Relaxed structures: P63mc CdS(10-10) on Fd-3m Ge(111)

1 cell of CdS(10-10) on 2 of Ge(111), with [1-210] along [10-1]; the film is strained by +2.5% and −3.6% in the plane and +1.0% along its normal. The learned potential PET-MAD placed the film on the substrate, for up to three pairs of terminations. DFT then relaxed up to 6 Å on each side of the interface, with the rest of the substrate held and the rest of the film rigid, and the same atoms of each slab alone.

The strained slab of P63mc CdS(10-10) alone (12 Cd and 12 S atoms), relaxed in r2SCAN+rVV10:
24
Lattice="4.0008 0 0 0 6.9296 0 0 0 33.6" pbc="T T F"
S 0.673 2.436 6.947
Cd 0.679 4.702 7.737
Cd 2.674 1.694 8.243
S 2.678 6.028 8.412
S 2.676 2.603 10.682
Cd 2.677 5.143 10.813
Cd 0.675 1.748 11.973
S 0.676 6.115 11.996
S 0.676 2.65 14.342
Cd 0.676 5.215 14.364
Cd 2.675 1.748 15.603
S 2.677 6.115 15.626
S 2.676 2.65 17.973
Cd 2.677 5.215 17.994
Cd 0.675 1.748 19.234
S 0.676 6.115 19.256
S 0.676 2.65 21.603
Cd 0.676 5.215 21.625
Cd 2.676 1.679 22.787
S 2.677 6.068 22.923
S 2.676 2.555 25.19
Cd 2.68 5.151 25.353
Cd 0.675 1.222 25.863
S 0.679 5.886 26.653
